Relaxed surfaces of BaTe2O6 (Cmcm)

Miller indices refer to the conventional cell with roughly a = 5.6 Å, b = 12.8 Å, c = 7.3 Å. A slab's termination, or an adsorbate's site, needn't be the most stable one. Unless it was free, the lattice is the bulk crystal's, which may come from another functional.

A (110) slab (6 Ba, 36 O and 12 Te atoms), relaxed in r2SCAN+rVV10:
54
Lattice="6.9413 0 0 0 7.3463 0 0 0 33.4699" pbc="T T F"
O 6.919 5.51 8.064
Te 1.703 5.51 8.569
O 1.509 4.055 9.796
O 1.509 6.964 9.796
Ba 5.557 5.51 10.549
O 4.049 0.337 10.843
O 4.049 3.336 10.843
O 1.643 1.837 11.385
Te 2.379 0.036 11.55
Te 2.379 3.637 11.55
O 2.89 5.51 11.747
O 0.596 4.026 12.237
O 0.596 6.993 12.237
Ba 5.536 1.837 13.036
O 5.54 5.51 13.12
O 3.042 0.334 13.342
O 3.042 3.34 13.342
Te 0.335 5.51 13.728
Te 2.265 1.837 14.588
O 6.481 3.968 14.966
O 6.481 7.052 14.966
O 3.971 1.837 15.272
Ba 3.843 5.51 15.372
O 1.988 0.356 16.098
O 1.988 3.317 16.098
O 6.568 1.837 16.562
Te 0.215 0 16.735
Te 0.215 3.673 16.735
O 0.804 5.51 16.908
O 5.383 4.029 17.372
O 5.383 6.99 17.372
Ba 3.529 1.837 18.098
O 3.4 5.51 18.198
O 0.891 0.294 18.504
O 0.891 3.379 18.504
Te 5.107 5.51 18.882
Te 0.095 1.837 19.742
O 4.329 4.007 20.128
O 4.329 7.013 20.128
O 1.832 1.837 20.35
Ba 1.836 5.51 20.434
O 6.775 0.353 21.233
O 6.775 3.32 21.233
O 4.482 1.837 21.723
Te 4.993 3.709 21.92
Te 4.993 7.31 21.92
O 5.729 5.51 22.084
O 3.323 4.01 22.627
O 3.323 7.009 22.627
Ba 1.815 1.837 22.921
O 5.862 0.382 23.674
O 5.862 3.291 23.674
Te 5.669 1.837 24.901
O 0.452 1.837 25.406

A (010) slab (4 Ba, 24 O and 8 Te atoms), relaxed in r2SCAN+rVV10:
36
Lattice="5.579 0 0 0 7.3463 0 0 0 29.3002" pbc="T T F"
Ba 0 1.837 8.306
O 2.79 1.837 8.507
O 1.288 0.38 10.099
O 4.291 0.38 10.099
O 1.288 3.294 10.099
O 4.291 3.294 10.099
Te 2.79 1.837 10.368
O 0 5.51 10.854
Te 0 3.674 11.477
Te 0 7.345 11.477
O 0 1.837 12.097
Te 2.79 5.51 12.521
O 1.326 3.995 12.809
O 4.253 3.995 12.809
O 1.326 7.024 12.809
O 4.253 7.024 12.809
Ba 2.79 1.837 14.267
O 2.79 5.51 14.353
O 0 1.837 14.947
Ba 0 5.51 15.034
O 1.464 0.322 16.492
O 4.115 0.322 16.492
O 1.464 3.351 16.492
O 4.115 3.351 16.492
Te 0 1.837 16.779
O 2.79 5.51 17.203
Te 2.79 0.001 17.823
Te 2.79 3.672 17.823
O 2.79 1.837 18.446
Te 0 5.51 18.932
O 1.501 4.053 19.202
O 4.078 4.053 19.202
O 1.501 6.967 19.202
O 4.078 6.967 19.202
O 0 5.51 20.793
Ba 2.79 5.51 20.994

A (130) slab (8 Ba, 48 O and 16 Te atoms), relaxed in r2SCAN+rVV10 with the first 31 atoms held:
72
Lattice="7.3463 0 0 0 10.5087 0 0 0 29.2978" pbc="T T F"
Te 1.837 8.826 12.329
O 5.51 5.182 12.515
Ba 1.837 5.102 12.62
O 1.837 1.562 12.669
O 4.001 3.066 12.872
O 7.018 3.066 12.872
Te 0 1.197 13.15
Te 3.673 1.197 13.15
O 0.328 9.836 13.427
O 3.345 9.836 13.427
O 5.51 0.832 13.63
Ba 5.51 7.8 13.68
O 1.837 7.72 13.785
Te 5.51 4.077 13.97
O 4.001 5.406 14.649
O 7.018 5.406 14.649
O 0.328 1.431 15.025
O 3.345 1.431 15.025
Te 1.837 2.76 15.704
O 5.51 9.625 15.889
O 1.837 6.004 16.044
Ba 1.837 9.545 15.994
O 4.001 7.509 16.246
O 7.018 7.509 16.246
Te 0 5.64 16.524
Te 3.673 5.64 16.524
O 0.328 3.77 16.802
O 3.345 3.77 16.802
O 5.51 5.275 17.005
Ba 5.51 1.734 17.054
O 1.837 1.654 17.159
O 1.591 3.883 7.394
O 3.25 6.357 8.096
Te 2.353 4.637 8.848
O 3.872 3.578 8.922
Ba 2.559 1.323 9.031
O 0.389 5.806 8.961
O 5.384 0.996 9.112
O 6.857 9.131 9.121
O 4.068 9.144 9.165
O 1.773 8.128 9.538
Te 3.586 7.392 9.695
Te 7.322 7.431 9.716
O 5.462 6.785 9.833
O 1.432 3.632 10.171
Ba 6.062 3.621 10.195
O 2.931 5.721 10.435
Te 5.503 10.231 10.399
O 3.954 0.889 11.286
O 7.019 0.964 11.264
O 0.181 7.36 11.575
O 3.59 7.856 11.578
Te 5.514 8.532 17.347
O 4.042 9.972 18.016
O 6.867 9.911 18.121
O 0.27 5.834 18.405
O 3.384 5.884 18.369
O 1.756 10.103 19.118
Te 1.715 7.143 19.264
Ba 1.824 3.417 19.42
O 6.538 1.641 19.538
Te 3.525 9.974 19.839
O 4.465 3.563 19.908
Te 7.25 9.991 20.007
Ba 5.425 6.059 20.133
O 0.095 8.017 20.127
O 5.305 9.551 20.412
O 3.123 8.25 20.481
O 3.43 1.097 20.633
O 1.889 5.885 20.554
Te 5.665 2.601 20.951
O 6.916 3.972 21.002

A (021) slab (12 Ba, 72 O and 24 Te atoms), relaxed in r2SCAN+rVV10 with the first 44 atoms held:
108
Lattice="10.1069 0 0 -3.0796 10.7247 0 0 0 30.0618" pbc="T T F"
O 0.941 0.27 12.548
O -0.599 5.632 12.548
Ba 4.971 4.33 12.707
Ba 3.431 9.692 12.707
O 2.902 2.207 13.04
O 2.091 5.031 13.04
O 1.362 7.57 13.04
O 0.551 10.393 13.04
O 6.153 1.767 13.203
O 4.613 7.129 13.203
O 8.639 0.952 13.399
O 7.828 3.776 13.399
O 7.099 6.315 13.399
O 6.288 9.139 13.399
Te 1.235 3.257 13.828
Te -0.305 8.619 13.828
Te 8.552 5.358 14.206
Te 7.012 10.72 14.206
Te 7.302 2.097 14.585
Te 5.763 7.459 14.585
O 0.709 1.578 15.014
O -0.102 4.401 15.014
O -0.831 6.94 15.014
O -1.641 9.764 15.014
O 2.384 3.587 15.21
O 0.844 8.949 15.21
O 6.446 0.323 15.373
O 5.635 3.147 15.373
O 4.906 5.685 15.373
O 4.095 8.509 15.373
Ba 3.566 1.024 15.706
Ba 2.027 6.386 15.706
O 7.597 5.084 15.864
O 6.057 10.446 15.864
Te 5.882 4.591 16.61
Te 4.343 9.954 16.61
O 4.168 4.099 17.355
O 2.628 9.461 17.355
Ba -0.369 2.796 17.513
Ba -1.909 8.159 17.513
O 7.669 0.674 17.847
O 6.858 3.498 17.847
O 6.13 6.036 17.847
O 5.319 8.86 17.847
O 6.276 3.985 7.43
O 3.921 10.12 7.787
O 5.189 6.548 8.064
Ba 1.443 0.536 8.158
Ba 0.13 5.863 8.165
O -0.304 8.514 8.375
O 4.185 0.004 8.497
O 3.769 2.571 8.512
O 1.202 3.295 8.463
O 2.297 7.738 8.462
O 9.057 1.238 8.737
O 2.903 5.304 8.666
Te 6.152 4.966 8.927
O 6.764 9.455 9.1
Te 5.128 10.331 9.093
Te 5.201 1.535 9.172
O 7.786 5.703 9.345
Te 3.764 6.902 9.353
Te 0.995 9.031 9.564
Te 2.483 3.652 9.737
O 4.498 8.479 10.09
O 6.161 3.481 10.157
O 5.076 5.772 10.382
O 7.427 0.305 10.642
O 1.656 1.808 10.576
O 0.826 4.686 10.598
O 0.135 7.218 10.584
O -0.647 10.007 10.593
Ba 8.812 2.634 10.941
O 4.435 1.279 10.961
O 2.807 6.712 11.046
Ba 7.499 7.879 10.962
Te 2.687 0.759 11.785
Te 1.134 6.15 11.8
O 0.832 0.056 18.178
O 2.617 2.153 18.243
O 1.798 4.758 18.222
O -0.706 5.422 18.172
O 1.078 7.516 18.241
O 0.259 10.121 18.223
Te 6.08 1.774 18.78
Te 4.544 7.138 18.783
Te 3.247 3.829 19.077
Te 1.707 9.192 19.077
Te 2.044 0.592 19.454
Te 0.504 5.954 19.451
O 5.599 0.093 19.786
O 4.831 2.965 19.799
O 4.057 5.458 19.784
O 3.292 8.325 19.798
O 0.384 1.75 20
O 7.368 2.14 20.009
O -1.158 7.112 19.998
O 5.832 7.503 20.011
Ba 6.983 5.048 20.481
Ba 5.444 10.416 20.481
O 2.348 3.568 20.679
O -0.566 4.265 20.73
O 0.809 8.926 20.679
O -2.106 9.627 20.738
Te 0.321 2.842 21.59
Te -1.218 8.201 21.59
O 9.049 1.81 22.256
O 7.513 7.166 22.258
